Relaxed structures: Fm-3m Ag(100) on C2/m Al2O3(100)

2 cells of Ag(100) on 1 of Al2O3(100), with [011] along [010]; the film is strained by +0.5% and −2.8% in the plane and +1.6% along its normal. The learned potential PET-MAD placed the film on the substrate, for up to three pairs of terminations. DFT then relaxed up to 6 Å on each side of the interface, with the rest of the substrate held and the rest of the film rigid, and the same atoms of each slab alone.

The interface (12 Ag, 16 Al and 24 O atoms), relaxed in r2SCAN+rVV10:
52
Lattice="2.9028 0 0 0 5.6097 0 0 0 48" pbc="T T F"
O 1.452 1.139 7.041
O 1.451 4.311 7.066
Al 0 5.534 7.3
Al 1.452 2.719 7.88
O 0.001 2.703 8.895
O 0.001 5.559 9.118
Al 1.452 5.522 10.085
Al 0.001 2.798 10.776
O 1.452 3.965 10.869
O 1.452 1.454 10.974
O 0 2.636 12.722
O 0 0.106 12.85
Al 1.451 1.284 12.892
Al 0 4.162 13.66
O 1.451 4.113 14.642
O 1.451 1.406 14.751
Al 0 1.357 15.733
Al 1.451 4.235 16.501
O 0 5.413 16.543
O 0 2.883 16.671
O 1.451 4.061 18.424
O 1.451 1.531 18.552
Al 0 2.709 18.594
Al 1.451 5.587 19.362
O 0 5.538 20.344
O 0 2.831 20.453
Al 1.451 2.782 21.434
Al 0 0.05 22.203
O 1.451 1.228 22.244
O 1.451 4.308 22.372
O 0 5.485 24.13
O 0 2.969 24.247
Al 1.451 4.139 24.311
Al 0 1.413 25.034
O 1.451 1.378 26.006
O 1.451 4.237 26.192
Al 0 4.218 27.193
Al 1.452 1.405 27.836
O 0 0.178 28.038
O 0 2.636 28.012
Ag 0.009 0.011 30.72
Ag 0.009 2.812 30.72
Ag 1.461 1.412 32.752
Ag 1.461 4.217 32.751
Ag 0.01 0.011 34.834
Ag 0.01 2.815 34.833
Ag 1.461 1.413 36.894
Ag 1.461 4.218 36.894
Ag 0.008 0.005 38.973
Ag 0.008 2.809 38.973
Ag 1.458 1.409 41.015
Ag 1.458 4.214 41.015

The slab of C2/m Al2O3(100) alone (16 Al and 24 O atoms), relaxed in r2SCAN+rVV10:
40
Lattice="2.9028 0 0 0 5.6097 0 0 0 34.56" pbc="T T F"
O 1.452 1.139 6.774
O 1.451 4.311 6.799
Al 0 5.534 7.033
Al 1.452 2.719 7.613
O 0.001 2.703 8.628
O 0.001 5.559 8.852
Al 1.452 5.522 9.818
Al 0.001 2.798 10.51
O 1.452 3.965 10.602
O 1.452 1.454 10.708
O 0 2.636 12.456
O 0 0.106 12.584
Al 1.451 1.284 12.626
Al 0 4.162 13.394
O 1.451 4.113 14.375
O 1.451 1.406 14.484
Al 0 1.357 15.466
Al 1.451 4.235 16.234
O 0 5.413 16.276
O 0 2.883 16.404
O 1.451 4.061 18.157
O 1.451 1.531 18.285
Al 0 2.709 18.327
Al 1.451 5.587 19.095
O 0 5.538 20.077
O 0 2.831 20.186
Al 1.451 2.782 21.168
Al 0 0.05 21.936
O 1.451 1.228 21.978
O 1.451 4.308 22.106
O 2.902 5.486 23.86
O 2.902 2.976 23.973
Al 1.45 4.144 24.052
Al 2.902 1.418 24.75
O 1.451 1.381 25.717
O 1.451 4.239 25.935
Al 2.902 4.222 26.948
Al 1.451 1.407 27.534
O 2.903 0.189 27.788
O 2.902 2.633 27.762

The strained slab of Fm-3m Ag(100) alone (12 Ag atoms), relaxed in r2SCAN+rVV10:
12
Lattice="2.9028 0 0 0 5.6097 0 0 0 24" pbc="T T F"
Ag 0.014 0.013 6.841
Ag 0.014 2.818 6.841
Ag 1.466 1.414 8.883
Ag 1.466 4.219 8.883
Ag 0.015 0.013 10.962
Ag 0.015 2.817 10.962
Ag 1.467 1.416 13.038
Ag 1.467 4.221 13.038
Ag 0.014 0.007 15.117
Ag 0.014 2.812 15.117
Ag 1.464 1.411 17.159
Ag 1.464 4.216 17.159
